Relaxed structures from a DFT study of interstitial Pt in SiO2 (P3221)

They can include metastable forms and reference structures, such as a clean host or a free molecule. Learned potentials proposed many of the starting structures, and made any amorphous part.

A periodic cell (O96PtSi48, charge +2), relaxed in HSE06:
145
Lattice="-12.4556 4.3147 0 -2.4911 -12.9442 0 7.4733 4.3147 10.9336" pbc="T T T"
Si -8.697 2.256 0.018
Si -8.652 -6.353 0.058
Si -6.261 -2.226 0.098
O -2.162 -6.117 0.635
O -9.763 -1.613 0.567
O -4.743 -10.408 0.692
O -12.217 -6.189 0.659
O -7.184 -6.151 0.749
O -12.257 2.462 0.717
O -7.258 2.525 0.691
O -4.949 -1.944 0.947
O -2.341 -2.44 1.034
O -4.749 1.753 1.019
O -2.262 -11.195 1.096
O -9.701 -6.765 1.219
O -4.631 -6.721 1.184
O -7.435 -2.825 1.206
O -12.153 -2.464 1.162
O -9.748 1.815 1.158
Si -8.826 -2.05 1.748
Si -3.681 -10.902 1.801
Si -11.196 -6.628 1.811
Si -6.071 -6.579 1.83
Si -1.163 -6.558 1.819
Si -11.184 2.045 1.847
Si -6.135 2.089 1.759
Si -3.673 -2.266 1.888
O -11.636 -7.983 2.54
O -1.642 -7.928 2.515
O -9.527 -3.365 2.549
O -1.709 0.702 2.526
O -3.953 -3.681 2.627
O 0.831 -3.642 2.577
O -6.589 0.769 2.557
O -6.494 -7.86 2.666
Pt -7.785 -4.276 2.777
O -8.484 -0.98 2.842
O -5.932 3.293 2.81
O -3.525 -9.733 2.897
O -11.181 -5.435 2.942
O -1.093 -5.398 2.932
O -6.012 -5.267 2.931
O 1.376 -1.096 2.949
O -3.558 -1.104 2.982
Si -7.521 -8.639 3.65
Si -2.591 -8.643 3.612
Si -7.537 0.077 3.642
Si -10.348 -4.32 3.674
Si -0.136 -4.332 3.669
Si -2.609 0.01 3.667
Si -10.118 4.296 3.654
Si -4.888 -4.287 3.764
O -8.513 -7.552 4.322
O -3.543 -7.56 4.33
O -8.539 1.104 4.343
O 1.435 1.118 4.342
O -8.963 -5.008 4.367
O -5.816 -3.176 4.445
O -1.053 -3.233 4.395
O -3.562 1.085 4.391
O 1.301 -7.698 4.633
O -6.634 -0.701 4.717
O -1.682 -9.322 4.751
O -4.081 -5.107 4.848
O 0.768 -5.115 4.76
O -1.655 -0.691 4.759
O -9.199 3.607 4.784
O -4.178 3.593 4.799
Si -8.623 -6.36 5.374
Si -3.659 -6.51 5.538
Si -6.101 -1.985 5.521
Si -1.185 -2.047 5.484
Si -8.698 2.244 5.474
Si -3.701 2.229 5.516
Si 1.265 2.258 5.464
Si 1.248 -6.38 5.612
O -7.229 -6.028 6.08
O -7.263 2.508 6.148
O -9.722 -1.792 6.154
O 0.238 -1.773 6.183
O -2.287 2.493 6.228
O 2.664 2.579 6.194
O -2.278 -6.335 6.329
O -4.737 -1.656 6.292
O -7.307 6.344 6.417
O -7.23 -2.5 6.542
O -4.814 -6.95 6.562
O 2.706 -2.581 6.583
O -2.264 -2.502 6.594
O -4.781 1.793 6.629
O 0.209 1.773 6.576
O 0.256 -6.783 6.799
Si -6.22 -6.58 7.244
Si -8.645 -2.255 7.272
Si 1.293 -2.271 7.292
Si -3.658 -2.241 7.35
Si -6.225 2.05 7.291
Si -1.194 2.034 7.314
Si 3.764 2.134 7.27
Si -1.195 -6.634 7.487
O -9.119 -3.655 7.909
O -4.337 5.029 7.894
O -4.182 -3.632 7.968
O 0.748 -3.61 8.002
O -6.703 0.686 7.997
O 3.333 0.747 7.975
O -1.645 0.673 8.053
O -1.553 -7.995 8.283
O -6.049 -5.437 8.357
O 3.918 -5.449 8.419
O 1.489 -1.109 8.396
O -6.168 3.226 8.394
O -1.042 3.202 8.415
O 3.944 3.232 8.426
O -1.141 -5.394 8.514
O -3.473 -1.165 8.535
Si 2.414 -8.592 9.077
Si -5.118 -4.335 9.079
Si -7.607 -0.025 9.125
Si 2.431 -0.009 9.083
Si -5.226 4.346 9.054
Si -0.155 -4.29 9.15
Si -2.573 -0.004 9.179
Si -0.154 4.248 9.244
O 1.488 -7.455 9.733
O -6.075 -3.24 9.77
O -3.546 1.104 9.836
O -6.122 5.468 9.771
O 3.901 -3.254 9.854
O -1.076 -3.175 9.871
O 1.447 1.021 9.871
O -1.111 5.367 9.88
O -4.271 3.644 10.15
O -4.2 -5.032 10.207
O -6.652 -0.714 10.227
O 3.387 -0.69 10.187
O 5.847 3.695 10.209
O 0.819 -4.954 10.252
O -1.629 -0.632 10.345
O 0.577 3.443 10.468
Si 1.325 -6.347 10.89
Si -6.191 -2.101 10.903
Si 3.869 -2.042 10.908
Si -3.747 2.317 10.864
Si 6.261 2.301 10.901

A periodic cell (O96PtSi48, charge +1, net moment 1 μB), relaxed in HSE06:
145
Lattice="-12.4556 4.3147 0 -2.4911 -12.9442 0 7.4733 4.3147 10.9336" pbc="T T T"
Si -8.614 -6.351 0.041
Si -6.239 -2.091 0.043
O -12.205 -6.167 0.648
O -4.743 -10.428 0.712
O -7.132 -6.17 0.71
O -2.231 -6.1 0.668
O -9.807 -1.644 0.714
O -12.219 2.507 0.683
O -7.251 2.528 0.703
O -4.861 -1.835 0.82
O -2.29 -2.43 1.037
O -2.247 -11.172 1.102
O -4.651 -6.935 1.13
O -7.39 -2.566 1.103
O -12.223 -2.51 1.109
O -9.733 1.773 1.113
O -4.755 1.794 1.097
O -9.688 -6.755 1.18
Si -3.668 -10.91 1.813
Si -6.064 -6.685 1.817
Si -11.17 -6.591 1.802
Si -1.193 -6.563 1.813
Si -3.668 -2.234 1.824
Si -8.775 -2.134 1.817
Si -11.159 2.048 1.809
Si -6.173 2.066 1.808
O -11.61 -7.96 2.516
O -1.679 -7.929 2.51
O -4.025 -3.655 2.513
O 0.807 -3.623 2.53
O -6.658 0.709 2.53
O -1.673 0.674 2.518
O -6.603 -7.969 2.586
O -9.403 -3.497 2.563
Pt -7.668 -4.562 2.836
O -3.517 -9.763 2.935
O -11.164 -5.415 2.927
O -1.07 -5.409 2.932
O 1.435 -1.103 2.917
O -6.032 3.226 2.924
O -5.838 -5.481 2.971
O -8.541 -1.066 2.968
O -3.543 -1.108 2.966
Si -2.577 -8.662 3.632
Si -0.142 -4.3 3.643
Si -10.069 4.293 3.63
Si -7.598 -8.644 3.673
Si -10.319 -4.314 3.702
Si -4.86 -4.323 3.695
Si -7.556 0.011 3.666
Si -2.603 0.009 3.654
O -8.54 -7.509 4.334
O -1.083 -3.192 4.334
O -3.543 1.121 4.343
O 1.463 1.085 4.344
O -3.527 -7.595 4.375
O 1.242 -7.545 4.439
O -5.784 -3.245 4.444
O -8.504 1.066 4.408
O -1.616 -9.34 4.732
O -9.267 -5.008 4.744
O -6.587 -0.743 4.708
O -9.139 3.594 4.744
O -3.942 -5.058 4.759
O 0.775 -4.992 4.781
O -1.674 -0.672 4.781
O -4.199 3.621 4.81
Si -3.618 -6.453 5.501
Si -8.707 -6.376 5.468
Si 1.268 -6.329 5.52
Si -6.086 -2.048 5.501
Si -1.19 -2.046 5.467
Si 1.322 2.24 5.458
Si -8.659 2.251 5.488
Si -3.677 2.252 5.485
O -7.277 -6.052 6.133
O -9.694 -1.799 6.078
O 0.244 -1.804 6.157
O -7.227 2.524 6.167
O -2.251 2.511 6.183
O 2.737 2.509 6.183
O -2.222 -6.237 6.254
O -4.734 -1.698 6.291
O -4.79 -6.829 6.532
O -7.226 -2.551 6.521
O -2.25 -2.515 6.59
O 2.73 -2.51 6.612
O -4.735 1.784 6.606
O 0.244 1.793 6.567
O -7.254 6.097 6.595
O 0.303 -6.751 6.731
Si -6.205 -6.554 7.246
Si -8.649 -2.261 7.225
Si 1.292 -2.257 7.294
Si -3.641 -2.242 7.35
Si -6.168 2.053 7.286
Si -1.17 2.058 7.288
Si 3.782 2.052 7.321
Si -1.151 -6.588 7.4
O 3.28 -7.93 7.915
O -4.226 5.026 7.928
O -4.15 -3.624 7.999
O 0.791 -3.616 8.003
O -6.636 0.677 7.976
O -1.63 0.698 8.021
O 3.291 0.7 8.042
O -1.569 -7.968 8.109
O 3.944 -5.427 8.346
O -6.041 -5.416 8.37
O 1.406 -1.097 8.411
O -6.08 3.219 8.395
O -1.03 3.228 8.39
O 3.933 3.214 8.425
O -1.099 -5.397 8.484
O -3.449 -1.138 8.508
Si 2.388 -8.6 9.079
Si -5.107 -4.322 9.095
Si -0.123 -4.298 9.144
Si -7.579 -0.021 9.078
Si 2.347 -0.014 9.136
Si -5.146 4.343 9.065
Si -0.112 4.308 9.147
Si -2.533 0.011 9.163
O 1.453 -7.502 9.796
O -6.069 -3.225 9.773
O 3.94 -3.224 9.774
O -3.486 1.115 9.849
O -1.061 5.428 9.802
O -6.066 5.457 9.77
O -1.05 -3.19 9.862
O 1.406 1.075 9.866
O -4.196 -5.01 10.233
O 0.834 -4.982 10.249
O -6.663 -0.712 10.211
O -4.213 3.642 10.178
O 5.862 3.685 10.175
O 3.26 -0.73 10.258
O -1.572 -0.64 10.297
O 0.748 3.597 10.312
Si 1.311 -6.364 10.93
Si -6.179 -2.083 10.903
Si 3.828 -2.088 10.904
Si -3.722 2.303 10.907
Si 6.294 2.306 10.883
Si -1.201 6.574 10.931

A periodic cell (O96PtSi48), relaxed in HSE06:
145
Lattice="-12.4556 4.3147 0 -2.4911 -12.9442 0 7.4733 4.3147 10.9336" pbc="T T T"
Si -13.607 -6.371 0
Si -8.642 -6.402 0.003
Si -8.667 2.231 0.083
O -4.565 -2.081 0.517
O -4.75 -10.43 0.719
O -12.189 -6.082 0.711
O -7.23 -6.119 0.726
O -2.249 -6.118 0.695
O -9.674 -1.84 0.669
O -12.272 2.524 0.724
O -2.165 -2.94 0.922
O -7.376 2.532 0.999
O -2.236 -11.106 1.109
O -9.716 -6.878 1.109
O -4.739 -6.839 1.121
O -12.191 -2.459 1.129
O -7.141 -2.489 1.106
O -9.823 1.72 1.07
O -4.831 2.02 1.084
Si -3.53 -2.546 1.673
Si -3.662 -10.883 1.827
Si -6.159 -6.588 1.838
Si -1.175 -6.553 1.819
Si -11.12 -6.542 1.826
Si -8.583 -2.23 1.785
Si -11.199 2.057 1.829
Si -6.155 2.175 1.957
O -6.641 -7.958 2.537
O -1.634 -7.934 2.509
O -4.159 -3.795 2.458
O -1.606 0.678 2.509
O -11.644 -7.867 2.57
O 0.789 -3.604 2.57
O -9.037 -3.548 2.585
O -3.065 -1.435 2.771
O -8.465 -0.986 2.814
O -6.47 0.741 2.763
O -3.532 -9.698 2.916
O -10.919 -5.361 2.904
O 1.46 -1.08 2.908
Pt -4.749 -0.381 2.868
O -6.056 -5.466 2.995
O -1.069 -5.417 2.959
O -6.003 3.255 3.123
Si -2.589 -8.606 3.621
Si -5.097 -4.344 3.645
Si -2.63 0.095 3.637
Si -10.109 4.356 3.647
Si -7.547 -8.535 3.74
Si -10.026 -4.252 3.651
Si -0.148 -4.306 3.677
Si -7.624 0.012 3.732
O -3.515 -7.481 4.313
O -8.505 -7.397 4.347
O -11.012 -3.161 4.308
O -6.018 -3.196 4.315
O -8.551 1.188 4.284
O -1.101 -3.209 4.36
O 1.369 1.109 4.35
O -3.098 1.468 4.416
O -1.674 -9.298 4.754
O -4.145 -4.972 4.783
O 0.798 -4.99 4.798
O -9.138 -4.914 4.825
O -1.79 -0.668 4.807
O -9.176 3.679 4.779
O -6.896 -0.759 4.935
O -4.134 3.816 4.916
Si 1.301 -6.366 5.472
Si -8.66 -6.292 5.51
Si -3.644 -6.348 5.453
Si -6.231 -2.127 5.509
Si -1.262 -2.032 5.454
Si -8.695 2.303 5.454
Si 1.246 2.269 5.467
Si -3.591 2.438 5.57
O 0.177 -1.758 6.137
O -7.246 -6.068 6.247
O -2.225 -6.111 6.174
O -9.728 -1.832 6.189
O -4.83 -1.822 6.236
O -7.279 2.527 6.178
O 2.673 2.493 6.179
O 2.673 -2.535 6.514
O -4.777 1.771 6.454
O -2.336 2.778 6.518
O 0.247 -6.862 6.586
O -4.718 -6.8 6.558
O -7.276 -2.699 6.602
O -2.303 -2.539 6.582
O 0.15 1.84 6.565
O -7.266 6.156 6.582
Si 1.252 -2.264 7.222
Si -6.158 2.042 7.235
Si -6.129 -6.585 7.29
Si -1.174 -6.598 7.294
Si -8.676 -2.322 7.315
Si -3.712 -2.281 7.309
Si 3.757 2.054 7.287
Si -1.191 2.1 7.417
O 0.756 -3.637 7.895
O -4.039 4.93 7.908
O -1.659 -7.97 7.985
O -4.157 -3.655 8.023
O -6.643 0.691 7.961
O -1.688 0.687 8.013
O 3.31 0.669 7.982
O 3.251 -7.948 8.084
O -1.042 -5.466 8.438
O 3.972 -5.443 8.38
O -3.557 -1.125 8.422
O 1.427 -1.144 8.364
O -5.961 3.188 8.352
O 3.852 3.21 8.409
O -5.987 -5.489 8.47
O -0.91 3.119 8.634
Si -4.994 4.281 9.027
Si -0.092 -4.33 9.073
Si -7.555 -0.018 9.086
Si -2.611 -0.029 9.124
Si 2.359 -0.044 9.074
Si 2.3 -8.671 9.171
Si -5.064 -4.359 9.153
Si 0.027 4.291 9.202
O -5.88 5.47 9.634
O 1.368 1.041 9.744
O 3.957 -3.252 9.822
O -1.014 -3.249 9.83
O -3.555 1.059 9.844
O 1.372 -7.575 9.905
O -5.998 -3.261 9.868
O -0.873 5.397 9.943
O 0.935 -4.988 10.125
O -6.593 -0.713 10.175
O -1.664 -0.73 10.228
O 3.287 -0.739 10.196
O -4.101 3.605 10.187
O -4.106 -5.042 10.262
O 5.685 3.524 10.285
O 1.05 3.633 10.266
Si 1.31 -6.331 10.928
Si 3.801 -2.083 10.925
Si -3.647 2.248 10.926
Si 1.404 2.184 10.881
Si 6.31 2.156 10.861

A periodic cell (O96PtSi48, charge +2), relaxed in DD-r2SCAN (41.7% exact exchange):
145
Lattice="-12.2604 4.2471 0 -2.4521 -12.7414 0 7.3562 4.2471 10.7833" pbc="T T T"
Si -8.526 2.25 0.013
Si -8.485 -6.218 0.055
Si -6.152 -2.171 0.102
O -9.572 -1.571 0.529
O -4.595 -10.232 0.639
O -11.962 -6.085 0.599
O -2.079 -6.016 0.595
O -11.987 2.445 0.645
O -7.076 2.5 0.642
O -7.018 -6.02 0.717
O -4.814 -1.928 0.898
O -4.602 1.737 1.039
O -2.158 -11.011 1.116
O -2.223 -2.381 1.057
O -9.491 -6.658 1.227
O -4.506 -6.642 1.181
O -7.287 -2.768 1.215
O -11.915 -2.424 1.169
O -9.527 1.787 1.173
Si -8.684 -2.022 1.725
Si -6.007 2.027 1.731
Si -3.591 -10.748 1.774
Si -10.993 -6.54 1.774
Si -5.942 -6.497 1.801
Si -1.124 -6.476 1.791
Si -10.978 2 1.806
Si -3.575 -2.253 1.862
O -1.62 -7.846 2.442
O -1.688 0.653 2.446
O -11.46 -7.892 2.462
O 0.801 -3.617 2.484
O -9.385 -3.34 2.485
O -6.496 0.69 2.451
O -6.418 -7.782 2.574
O -3.862 -3.675 2.556
Pt -7.659 -4.237 2.753
O -5.851 3.17 2.837
O -3.481 -9.618 2.9
O -11.02 -5.378 2.915
O -1.083 -5.355 2.929
O -5.896 -5.227 2.925
O 1.35 -1.115 2.936
O -8.385 -0.996 2.857
O -3.502 -1.129 2.985
Si -7.414 -8.511 3.604
Si -2.563 -8.502 3.564
Si -0.148 -4.251 3.608
Si -10.215 -4.244 3.622
Si -2.575 0.016 3.615
Si -7.43 0.083 3.583
Si -9.971 4.238 3.597
Si -4.791 -4.223 3.709
O -8.394 -7.408 4.231
O -3.494 -7.385 4.226
O 1.395 1.149 4.232
O -8.396 1.159 4.231
O -8.848 -4.909 4.34
O -5.709 -3.076 4.318
O -1.056 -3.125 4.277
O -3.517 1.116 4.286
O 1.243 -7.521 4.528
O -1.673 -9.128 4.732
O 0.749 -4.961 4.734
O -6.534 -0.638 4.687
O -1.629 -0.62 4.736
O -4.009 -4.973 4.843
O -9.063 3.611 4.756
O -4.097 3.593 4.772
Si -8.466 -6.248 5.305
Si -1.132 -1.983 5.402
Si -5.964 -1.928 5.429
Si -3.601 2.225 5.436
Si 1.28 2.248 5.384
Si -8.52 2.253 5.392
Si -3.562 -6.384 5.466
Si 1.256 -6.238 5.53
O -7.05 -5.939 5.95
O -9.502 -1.757 6.007
O 0.31 -1.751 6.044
O -7.073 2.49 6.017
O 2.705 2.544 6.044
O -2.165 2.45 6.09
O -2.163 -6.236 6.202
O -4.589 -1.625 6.163
O -7.117 6.225 6.4
O -4.67 -6.85 6.513
O -7.049 -2.47 6.467
O -2.152 -2.457 6.542
O 2.744 -2.53 6.524
O 0.293 1.744 6.535
O -4.631 1.782 6.576
O 0.329 -6.653 6.75
Si -6.093 -6.498 7.137
Si -8.475 -2.236 7.148
Si 1.312 -2.257 7.181
Si -3.563 -2.22 7.247
Si -6.089 2.008 7.183
Si -1.132 1.979 7.212
Si 3.732 2.086 7.173
Si -1.133 -6.542 7.388
O -8.989 -3.626 7.743
O -4.276 4.916 7.746
O -4.115 -3.605 7.822
O 0.745 -3.597 7.844
O -6.593 0.639 7.832
O 3.257 0.711 7.837
O -1.619 0.623 7.905
O -1.516 -7.906 8.135
O -5.962 -5.383 8.267
O 3.857 -5.395 8.313
O 1.453 -1.133 8.313
O -6.083 3.144 8.313
O -1.03 3.115 8.334
O 3.862 3.165 8.339
O -1.126 -5.334 8.436
O -3.425 -1.175 8.45
Si 2.364 -8.44 8.937
Si -5.047 -4.261 8.948
Si -5.161 4.291 8.924
Si -0.151 -4.21 9.019
Si -7.49 -0.018 8.98
Si 2.368 -0.005 8.962
Si -2.544 0.005 9.051
Si -0.151 4.184 9.117
O 1.461 -7.281 9.554
O -5.992 -3.147 9.592
O -6.041 5.441 9.587
O 3.841 -3.153 9.66
O -1.048 -3.064 9.691
O 1.388 1.038 9.705
O -3.504 1.137 9.653
O -1.088 5.329 9.702
O -4.222 3.642 10.047
O -4.14 -4.906 10.098
O 0.81 -4.821 10.147
O -6.553 -0.659 10.108
O 3.316 -0.632 10.087
O 5.752 3.697 10.085
O -1.615 -0.568 10.241
O 0.575 3.434 10.358
Si 1.342 -6.21 10.735
Si -6.064 -2.041 10.743
Si 3.832 -1.988 10.748
Si -3.675 2.313 10.709
Si 6.199 2.309 10.737

A periodic cell (O96PtSi48, charge +1, net moment 1 μB), relaxed in DD-r2SCAN (41.7% exact exchange):
145
Lattice="-12.2604 4.2471 0 -2.4521 -12.7414 0 7.3562 4.2471 10.7833" pbc="T T T"
Si -8.465 -6.226 0.049
Si -8.528 2.246 0.001
Si -6.141 -2.046 0.062
O -11.974 -6.069 0.594
O -2.151 -6.015 0.617
O -11.969 2.476 0.626
O -4.622 -10.261 0.665
O -6.985 -6.059 0.692
O -9.605 -1.609 0.653
O -7.091 2.498 0.656
O -4.741 -1.819 0.781
O -2.167 -10.998 1.123
O -4.535 -6.846 1.127
O -11.982 -2.458 1.139
O -2.192 -2.376 1.068
O -9.531 1.745 1.144
O -4.635 1.759 1.113
O -9.502 -6.657 1.196
O -7.24 -2.534 1.151
Si -3.599 -10.758 1.791
Si -5.943 -6.603 1.794
Si -10.992 -6.511 1.771
Si -1.164 -6.482 1.789
Si -3.586 -2.223 1.807
Si -8.648 -2.112 1.799
Si -10.973 1.996 1.785
Si -6.064 2.008 1.78
O -11.459 -7.877 2.444
O -1.663 -7.85 2.442
O -3.943 -3.65 2.45
O -6.581 0.653 2.45
O -6.522 -7.879 2.521
O 0.762 -3.605 2.454
O -9.31 -3.457 2.505
O -1.671 0.628 2.453
Pt -7.584 -4.532 2.827
O -3.489 -9.642 2.931
O -11.031 -5.367 2.909
O -1.094 -5.359 2.928
O 1.382 -1.127 2.92
O -5.957 3.127 2.923
O -5.738 -5.433 2.961
O -8.453 -1.071 2.968
O -3.509 -1.131 2.97
Si -7.503 -8.512 3.626
Si -2.566 -8.519 3.583
Si -4.785 -4.256 3.644
Si -0.174 -4.231 3.592
Si -7.474 0.021 3.613
Si -2.587 0.011 3.61
Si -9.947 4.233 3.583
Si -10.213 -4.241 3.65
O -8.441 -7.372 4.249
O -1.095 -3.1 4.241
O 1.403 1.119 4.241
O -3.498 -7.412 4.261
O -5.703 -3.135 4.309
O -8.401 1.114 4.298
O -3.515 1.141 4.256
O 1.164 -7.401 4.368
O -1.635 -9.145 4.722
O -9.152 -4.905 4.686
O 0.732 -4.876 4.748
O -6.518 -0.678 4.685
O -9.029 3.598 4.729
O -3.905 -4.92 4.767
O -1.666 -0.617 4.758
O -4.145 3.607 4.781
Si -8.572 -6.26 5.391
Si -3.55 -6.33 5.433
Si -5.977 -1.991 5.411
Si -1.158 -1.99 5.396
Si -3.604 2.242 5.415
Si 1.305 2.23 5.387
Si -8.513 2.253 5.413
Si 1.247 -6.208 5.452
O -7.129 -5.955 6.006
O -9.508 -1.774 5.95
O 0.288 -1.775 6.037
O -7.067 2.494 6.042
O -2.14 -6.154 6.141
O -2.165 2.473 6.064
O 2.736 2.478 6.057
O -4.614 -1.67 6.169
O -7.074 -2.527 6.444
O -4.678 -6.741 6.482
O -2.165 -2.476 6.542
O 0.289 1.755 6.526
O -7.105 6.005 6.545
O 2.735 -2.468 6.56
O -4.613 1.766 6.559
O 0.344 -6.637 6.692
Si -6.107 -6.477 7.141
Si -8.504 -2.255 7.109
Si 1.285 -2.246 7.196
Si -6.062 2.001 7.184
Si -1.139 1.998 7.196
Si 3.724 2.003 7.223
Si -1.121 -6.51 7.315
Si -3.573 -2.23 7.253
O -9.057 -3.606 7.754
O -6.555 0.621 7.816
O -4.201 4.905 7.776
O -4.111 -3.61 7.853
O 0.758 -3.606 7.854
O -1.632 0.641 7.88
O 3.201 0.655 7.897
O -1.56 -7.889 7.981
O -5.979 -5.373 8.286
O 3.858 -5.389 8.252
O 1.354 -1.125 8.339
O -6.024 3.127 8.321
O -1.041 3.132 8.322
O 3.839 3.131 8.35
O -1.11 -5.347 8.413
O -3.423 -1.162 8.434
Si 2.324 -8.46 8.947
Si -7.488 -0.026 8.939
Si -5.106 4.276 8.938
Si -5.06 -4.259 8.967
Si -0.145 -4.228 9.02
Si -2.526 0.008 9.044
Si 2.276 -0.015 9.018
Si -0.137 4.233 9.037
O 1.408 -7.337 9.618
O -6.007 -3.139 9.599
O 3.853 -3.135 9.585
O -6.004 5.417 9.598
O -1.07 5.378 9.639
O -1.046 -3.09 9.693
O -3.47 1.132 9.677
O 1.345 1.087 9.71
O -4.161 -4.895 10.128
O 0.801 -4.859 10.149
O -6.587 -0.663 10.098
O -4.18 3.63 10.072
O 5.752 3.678 10.063
O 3.191 -0.681 10.152
O -1.575 -0.586 10.201
O 0.705 3.572 10.226
Si -6.075 -2.03 10.747
Si 3.781 -2.04 10.742
Si 6.215 2.303 10.729
Si 1.305 -6.24 10.778
Si -3.657 2.294 10.754

A periodic cell (O96PtSi48), relaxed in DD-r2SCAN (41.7% exact exchange):
145
Lattice="-12.2604 4.2471 0 -2.4521 -12.7414 0 7.3562 4.2471 10.7833" pbc="T T T"
Si -6.064 -10.449 0.007
Si -8.512 -6.267 0
Si -8.526 2.233 0.07
O -4.461 -2.045 0.488
O -9.492 -1.812 0.613
O -4.627 -10.246 0.66
O -11.961 -5.989 0.655
O -7.083 -6.009 0.669
O -2.185 -6.018 0.653
O -12.018 2.478 0.658
O -2.081 -2.885 0.949
O -7.185 2.523 0.883
O -2.161 -10.936 1.134
O -9.526 -6.76 1.136
O -4.637 -6.738 1.135
O -11.969 -2.422 1.146
O -6.999 -2.442 1.139
O -9.598 1.719 1.129
O -4.692 1.991 1.151
Si -3.463 -2.53 1.653
Si -3.6 -10.727 1.798
Si -10.949 -6.466 1.799
Si -6.067 -6.5 1.806
Si -1.156 -6.469 1.794
Si -8.459 -2.219 1.76
Si -11.011 2.008 1.807
Si -6.063 2.137 1.928
O -1.637 -7.845 2.445
O -4.122 -3.772 2.398
O -1.628 0.634 2.423
O -6.585 -7.862 2.463
O -11.497 -7.799 2.483
O 0.754 -3.59 2.492
O -8.944 -3.544 2.503
O -6.455 0.718 2.686
O -3.065 -1.446 2.785
O -8.404 -1.015 2.819
Pt -4.754 -0.417 2.832
O -3.505 -9.584 2.916
O -1.087 -5.363 2.95
O -10.805 -5.323 2.911
O 1.378 -1.094 2.916
O -5.996 -5.411 2.979
O -5.968 3.188 3.11
Si -2.586 -8.465 3.576
Si -5.059 -4.272 3.594
Si -9.918 -4.19 3.601
Si -0.175 -4.236 3.622
Si -2.63 0.083 3.566
Si -9.993 4.292 3.594
Si -7.475 -8.395 3.682
Si -7.578 0.022 3.684
O -3.501 -7.318 4.214
O -10.882 -3.075 4.217
O -5.974 -3.114 4.222
O -8.493 1.2 4.215
O 1.321 1.153 4.245
O -8.414 -7.244 4.258
O -1.107 -3.113 4.261
O -3.12 1.466 4.283
O -1.688 -9.098 4.74
O -9.073 3.667 4.749
O -4.121 -4.851 4.753
O 0.755 -4.873 4.764
O -9.037 -4.797 4.793
O -1.79 -0.612 4.762
O -6.837 -0.707 4.892
O -4.1 3.79 4.859
Si -8.529 -6.169 5.437
Si -3.591 -6.222 5.377
Si 1.276 -6.244 5.398
Si -6.146 -2.064 5.424
Si -1.241 -1.97 5.375
Si -8.569 2.298 5.39
Si 1.237 2.266 5.395
Si -3.53 2.418 5.47
O 0.203 -1.716 6.026
O -7.131 2.49 6.047
O -7.099 -5.965 6.115
O -2.16 -6.01 6.052
O -9.548 -1.8 6.07
O -4.731 -1.777 6.102
O 2.678 2.473 6.054
O -4.66 1.75 6.4
O -2.236 2.73 6.35
O 0.272 -6.752 6.535
O -4.61 -6.697 6.506
O -7.134 -2.651 6.543
O -2.242 -2.49 6.514
O 2.663 -2.471 6.49
O 0.207 1.797 6.522
O -7.117 6.058 6.538
Si 1.222 -2.238 7.138
Si -6.06 1.988 7.13
Si -6.036 -6.502 7.185
Si -1.161 -6.512 7.196
Si -8.546 -2.305 7.216
Si -3.663 -2.258 7.196
Si 3.698 2.004 7.192
Si -1.161 2.044 7.307
O -1.667 -7.88 7.847
O 0.704 -3.614 7.756
O -6.57 0.637 7.809
O 3.208 0.621 7.832
O -4.017 4.815 7.761
O 3.16 -7.864 7.939
O -4.137 -3.632 7.862
O -1.699 0.644 7.861
O 3.87 -5.393 8.308
O 1.346 -1.157 8.308
O -3.543 -1.141 8.336
O -5.908 3.098 8.273
O 3.753 3.117 8.342
O -5.94 -5.437 8.38
O -1.071 -5.411 8.356
O -0.933 3.038 8.54
Si -4.961 4.217 8.9
Si -5.037 -4.282 9.014
Si -0.141 -4.254 8.95
Si -7.475 -0.012 8.959
Si -2.616 -0.02 8.992
Si 2.276 -0.036 8.958
Si 2.226 -8.534 9.055
Si -0.018 4.226 9.076
O -5.839 5.421 9.458
O 3.857 -3.15 9.64
O 1.314 1.075 9.592
O 1.317 -7.417 9.749
O -5.954 -3.158 9.678
O -1.05 -3.145 9.651
O -3.547 1.095 9.656
O -0.923 5.348 9.758
O 0.866 -4.863 10.032
O -4.095 -4.914 10.146
O -1.684 -0.664 10.125
O 3.203 -0.678 10.096
O -6.529 -0.649 10.079
O -4.078 3.602 10.085
O 5.575 3.508 10.183
O 0.993 3.622 10.167
Si 6.224 2.145 10.705
Si 1.386 2.18 10.746
Si -6.039 -1.997 10.779
Si 3.739 -2.024 10.773
Si -3.594 2.241 10.77
